Relaxed structures: Fm-3m Li2Te(111) on P4mm BaTiO3(210)

4 cells of Li2Te(111) on 2 of BaTiO3(210), with [1-21] along [001]; the film is strained by +1.7% and −3.0% in the plane and +0.4% along its normal. The learned potential PET-MAD placed the film on the substrate, for up to three pairs of terminations. DFT then relaxed up to 6 Å on each side of the interface, with the rest of the substrate held and the rest of the film rigid, and the same atoms of each slab alone.

The interface (22 Ba, 40 Li, 66 O, 20 Te and 22 Ti atoms), relaxed in r2SCAN+rVV10:
170
Lattice="8.0758 0 0 0 8.891 0 0 0 50.4" pbc="T T F"
O 1.963 1.147 6.698
O 6.001 1.147 6.698
Ba 4.011 5.435 6.83
Ba 8.049 5.435 6.83
O 3.969 2.899 7.486
O 8.007 2.899 7.486
O 1.975 7.042 7.552
O 6.013 7.042 7.552
Ti 2.055 2.573 7.675
Ti 6.093 2.573 7.675
Ba 0.012 0.02 8.13
Ba 4.05 0.02 8.13
O 1.955 4.552 8.285
O 5.993 4.552 8.285
O 1.974 1.81 9.337
O 6.012 1.81 9.337
Ti 2.047 6.312 9.262
O 3.962 6.265 9.293
Ti 6.085 6.312 9.262
O 8 6.265 9.293
Ba 0.009 3.605 10.232
Ba 4.047 3.605 10.232
O 1.954 8.04 10.18
O 5.992 8.04 10.18
Ti 2.115 0.859 11.098
O 3.939 0.886 11.06
Ti 6.153 0.859 11.098
O 7.977 0.886 11.06
O 1.971 5.321 11.099
O 6.009 5.321 11.099
O 1.974 2.667 11.969
O 6.012 2.667 11.969
Ba 0.013 7.113 11.969
Ba 4.051 7.113 11.969
O 1.974 0 12.858
O 6.012 0 12.858
Ti 2.087 4.446 12.858
O 3.953 4.446 12.858
Ti 6.125 4.446 12.858
O 7.991 4.446 12.858
Ba 0.013 1.778 13.747
Ba 4.051 1.778 13.747
O 1.974 6.224 13.747
O 6.012 6.224 13.747
O 1.974 3.556 14.636
O 6.012 3.556 14.636
Ti 2.087 8.002 14.636
O 3.953 8.002 14.636
Ti 6.125 8.002 14.636
O 7.991 8.002 14.636
O 1.974 0.889 15.525
O 6.012 0.889 15.525
Ba 0.013 5.335 15.525
Ba 4.051 5.335 15.525
Ti 2.087 2.667 16.414
O 3.953 2.667 16.414
Ti 6.125 2.667 16.414
O 7.991 2.667 16.414
O 1.974 7.113 16.414
O 6.012 7.113 16.414
Ba 0.013 0 17.303
Ba 4.051 0 17.303
O 1.974 4.446 17.303
O 6.012 4.446 17.303
O 1.974 1.778 18.192
O 6.012 1.778 18.192
Ti 2.087 6.224 18.192
O 3.953 6.224 18.192
Ti 6.125 6.224 18.192
O 7.991 6.224 18.192
Ba 0.013 3.556 19.081
Ba 4.051 3.556 19.081
O 1.974 8.002 19.081
O 6.012 8.002 19.081
Ti 2.087 0.889 19.971
O 3.953 0.889 19.971
Ti 6.125 0.889 19.971
O 7.991 0.889 19.971
O 1.974 5.335 19.971
O 6.012 5.335 19.971
O 1.966 2.7 20.909
O 5.997 2.705 20.903
Ba 0.024 7.136 20.851
Ba 4.042 7.147 20.859
O 1.973 0.043 21.667
O 5.995 0.079 21.699
Ti 2.122 4.483 21.744
Ti 6.118 4.505 21.698
O 3.946 4.43 21.808
O 7.946 4.435 21.827
Ba 4.055 1.74 22.648
Ba 8.062 1.732 22.577
O 1.966 6.197 22.58
O 5.972 6.196 22.579
O 3.972 7.999 23.44
O 7.976 7.983 23.379
Ti 2.116 7.937 23.539
Ti 6.131 7.895 23.539
O 1.959 3.588 23.722
O 5.941 3.583 23.795
O 1.876 0.884 24.311
Ba 0.042 5.446 24.526
O 6.123 0.872 24.632
Ba 4.05 5.463 24.798
O 6.12 7.019 25.089
O 2.001 7.08 25.088
Ti 1.987 2.414 25.161
Ti 6.163 2.55 25.251
O 3.779 2.503 25.478
O 7.984 2.853 25.511
Li 6.675 8.478 26.092
Li 2.234 7.783 26.7
Li 4.005 1.411 27.087
Li 0.05 3.338 27.375
Te 5.536 3.551 27.91
Te 1.398 1.141 28.016
Te 1.374 5.567 28.046
Te 5.093 7.982 28.155
Li 6.801 5.914 28.848
Li 6.719 1.132 28.987
Li 2.827 3.477 28.963
Li 2.668 7.77 29.244
Li 5.467 3.464 30.844
Li 1.322 5.596 30.836
Li 1.389 1.232 30.867
Li 5.337 7.92 30.879
Te 6.788 1.232 31.795
Te 2.776 3.433 31.785
Te 6.761 5.687 31.782
Te 2.692 7.874 31.897
Li 4.111 1.221 32.762
Li 0.073 3.444 32.762
Li 4.111 5.667 32.762
Li 0.073 7.89 32.762
Li 6.759 1.219 34.625
Li 2.721 3.441 34.625
Li 6.759 5.664 34.625
Li 2.721 7.887 34.625
Te 4.088 1.221 35.573
Te 0.05 3.443 35.573
Te 4.088 5.666 35.573
Te 0.05 7.889 35.573
Li 1.419 1.221 36.521
Li 5.457 3.444 36.521
Li 1.419 5.667 36.521
Li 5.457 7.89 36.521
Li 4.067 1.219 38.385
Li 0.03 3.441 38.385
Li 4.067 5.664 38.385
Li 0.03 7.887 38.385
Te 1.396 1.221 39.333
Te 5.434 3.443 39.333
Te 1.396 5.666 39.333
Te 5.434 7.889 39.333
Li 6.813 1.221 40.28
Li 2.775 3.444 40.28
Li 6.813 5.666 40.28
Li 2.775 7.889 40.28
Li 1.391 1.223 42.115
Li 5.429 3.445 42.115
Li 1.391 5.668 42.115
Li 5.429 7.891 42.115
Te 6.797 1.223 43.093
Te 2.759 3.445 43.093
Te 6.797 5.668 43.093
Te 2.759 7.891 43.093
Li 4.133 1.224 43.781
Li 0.096 3.447 43.781
Li 4.133 5.67 43.781
Li 0.096 7.892 43.781

The strained slab of Fm-3m Li2Te(111) alone (40 Li and 20 Te atoms), relaxed in r2SCAN+rVV10:
60
Lattice="8.0758 0 0 0 8.891 0 0 0 30.24" pbc="T T F"
Li 4.025 1.212 6.929
Li 8.063 3.435 6.929
Li 4.025 5.658 6.929
Li 8.063 7.88 6.929
Te 1.362 1.211 7.615
Te 5.4 3.433 7.615
Te 1.362 5.656 7.615
Te 5.4 7.879 7.615
Li 6.765 1.209 8.594
Li 2.727 3.432 8.594
Li 6.765 5.655 8.594
Li 2.727 7.877 8.594
Li 1.348 1.21 10.424
Li 5.386 3.433 10.424
Li 1.348 5.656 10.424
Li 5.386 7.879 10.424
Te 6.76 1.209 11.378
Te 2.722 3.432 11.378
Te 6.76 5.655 11.378
Te 2.722 7.878 11.378
Li 4.098 1.209 12.292
Li 0.06 3.431 12.292
Li 4.098 5.654 12.292
Li 0.06 7.877 12.292
Li 6.747 1.206 14.156
Li 2.709 3.428 14.156
Li 6.747 5.651 14.156
Li 2.709 7.874 14.156
Te 4.075 1.208 15.104
Te 0.037 3.43 15.104
Te 4.075 5.653 15.104
Te 0.037 7.876 15.104
Li 1.407 1.209 16.052
Li 5.444 3.431 16.052
Li 1.407 5.654 16.052
Li 5.444 7.877 16.052
Li 4.055 1.206 17.916
Li 0.017 3.428 17.916
Li 4.055 5.651 17.916
Li 0.017 7.874 17.916
Te 1.383 1.208 18.863
Te 5.421 3.43 18.863
Te 1.383 5.653 18.863
Te 5.421 7.876 18.863
Li 6.8 1.208 19.81
Li 2.763 3.431 19.81
Li 6.8 5.654 19.81
Li 2.763 7.876 19.81
Li 1.378 1.21 21.646
Li 5.416 3.433 21.646
Li 1.378 5.655 21.646
Li 5.416 7.878 21.646
Te 6.784 1.21 22.624
Te 2.746 3.433 22.624
Te 6.784 5.655 22.624
Te 2.746 7.878 22.624
Li 4.121 1.211 23.311
Li 0.083 3.434 23.311
Li 4.121 5.657 23.311
Li 0.083 7.88 23.311

The interface (22 Ba, 40 Li, 66 O, 20 Te and 22 Ti atoms), relaxed in r2SCAN+rVV10:
170
Lattice="8.0758 0 0 0 8.891 0 0 0 51.2" pbc="T T F"
O 3.878 2.6 6.844
O 7.916 2.6 6.844
Ti 2.057 2.871 7.276
Ti 6.095 2.871 7.276
O 1.995 7.292 7.288
O 6.033 7.292 7.288
Ba 4.03 8.812 7.925
Ba 8.068 8.812 7.925
O 1.975 4.438 8.023
O 6.013 4.438 8.023
O 1.952 1.781 8.678
O 5.99 1.781 8.678
Ti 2.083 6.333 8.733
Ti 6.121 6.333 8.733
O 3.945 6.262 8.958
O 7.983 6.262 8.958
O 1.95 8.058 9.835
O 5.988 8.058 9.835
Ba 0.004 3.646 9.865
Ba 4.042 3.646 9.865
O 3.93 0.906 10.629
O 7.968 0.906 10.629
Ti 2.094 0.82 10.766
Ti 6.132 0.82 10.766
O 1.968 5.273 10.779
O 6.005 5.273 10.779
Ba 0.011 7.054 11.547
Ba 4.049 7.054 11.547
O 1.96 2.625 11.552
O 5.998 2.625 11.552
O 1.974 0 12.479
O 6.012 0 12.479
Ti 2.087 4.446 12.479
O 3.953 4.446 12.479
Ti 6.125 4.446 12.479
O 7.991 4.446 12.479
Ba 0.013 1.778 13.368
Ba 4.051 1.778 13.368
O 1.974 6.224 13.368
O 6.012 6.224 13.368
O 1.974 3.556 14.258
O 6.012 3.556 14.258
Ti 2.087 8.002 14.258
O 3.953 8.002 14.258
Ti 6.125 8.002 14.258
O 7.991 8.002 14.258
O 1.974 0.889 15.147
O 6.012 0.889 15.147
Ba 0.013 5.335 15.147
Ba 4.051 5.335 15.147
Ti 2.087 2.667 16.036
O 3.953 2.667 16.036
Ti 6.125 2.667 16.036
O 7.991 2.667 16.036
O 1.974 7.113 16.036
O 6.012 7.113 16.036
Ba 0.013 0 16.925
Ba 4.051 0 16.925
O 1.974 4.446 16.925
O 6.012 4.446 16.925
O 1.974 1.778 17.814
O 6.012 1.778 17.814
Ti 2.087 6.224 17.814
O 3.953 6.224 17.814
Ti 6.125 6.224 17.814
O 7.991 6.224 17.814
Ba 0.013 3.556 18.703
Ba 4.051 3.556 18.703
O 1.974 8.002 18.703
O 6.012 8.002 18.703
Ti 2.087 0.889 19.592
O 3.953 0.889 19.592
Ti 6.125 0.889 19.592
O 7.991 0.889 19.592
O 1.974 5.335 19.592
O 6.012 5.335 19.592
O 1.971 2.683 20.463
O 6.012 2.687 20.477
Ba 0.015 7.144 20.516
Ba 4.052 7.145 20.509
O 1.972 0.032 21.346
Ti 2.105 4.484 21.323
Ti 6.153 4.483 21.322
O 6.016 0.026 21.368
O 3.945 4.447 21.397
O 7.98 4.458 21.383
Ba 0.014 1.713 22.225
Ba 4.047 1.728 22.21
O 1.969 6.184 22.263
O 5.991 6.19 22.291
O 1.95 3.517 23.101
O 6.035 3.534 23.128
Ti 2.082 7.949 23.242
O 7.971 7.948 23.179
O 3.978 7.982 23.169
Ti 6.096 7.915 23.258
Ba 4.013 5.303 24.142
O 1.94 0.8 24.168
O 6.009 0.79 24.213
Ba 0.056 5.309 24.221
Ti 6.127 2.72 24.737
O 3.951 2.508 24.826
Ti 2.068 2.752 24.752
O 7.995 2.493 24.908
O 1.999 7.147 24.865
O 5.994 7.085 24.976
O 1.986 4.22 25.733
Ba 4.005 0.035 25.766
Ba 0.026 8.714 25.8
O 5.99 4.125 25.868
Li 5.94 5.891 26.58
Li 2.236 4.972 27.387
Li 6.53 3.425 27.599
Te 7.812 5.602 28.566
Te 3.907 3.034 28.689
Te 3.722 7.407 28.748
Te 7.95 1.188 28.844
Li 2.52 0.913 29.342
Li 5.378 0.784 29.62
Li 1.185 3.449 29.621
Li 1.022 7.596 29.646
Li 5.223 5.312 29.683
Li 7.864 5.455 31.448
Li 3.898 3.162 31.467
Li 3.862 7.552 31.519
Li 7.883 1.026 31.571
Te 1.213 3.233 32.443
Te 1.195 7.655 32.442
Te 5.218 0.929 32.451
Te 5.25 5.385 32.471
Li 2.581 0.967 33.397
Li 6.619 3.19 33.397
Li 2.581 5.413 33.397
Li 6.619 7.635 33.397
Li 5.23 0.964 35.261
Li 1.192 3.187 35.261
Li 5.23 5.41 35.261
Li 1.192 7.632 35.261
Te 2.558 0.966 36.209
Te 6.596 3.189 36.209
Te 2.558 5.412 36.209
Te 6.596 7.634 36.209
Li 7.965 0.967 37.157
Li 3.927 3.19 37.157
Li 7.965 5.413 37.157
Li 3.927 7.635 37.157
Li 2.538 0.964 39.021
Li 6.576 3.187 39.021
Li 2.538 5.41 39.021
Li 6.576 7.632 39.021
Te 7.942 0.966 39.969
Te 3.904 3.189 39.969
Te 7.942 5.412 39.969
Te 3.904 7.634 39.969
Li 5.283 0.967 40.915
Li 1.245 3.189 40.915
Li 5.283 5.412 40.915
Li 1.245 7.635 40.915
Li 7.937 0.968 42.751
Li 3.899 3.191 42.751
Li 7.937 5.414 42.751
Li 3.899 7.636 42.751
Te 5.267 0.968 43.729
Te 1.229 3.191 43.729
Te 5.267 5.414 43.729
Te 1.229 7.637 43.729
Li 2.604 0.97 44.416
Li 6.642 3.192 44.416
Li 2.604 5.415 44.416
Li 6.642 7.638 44.416
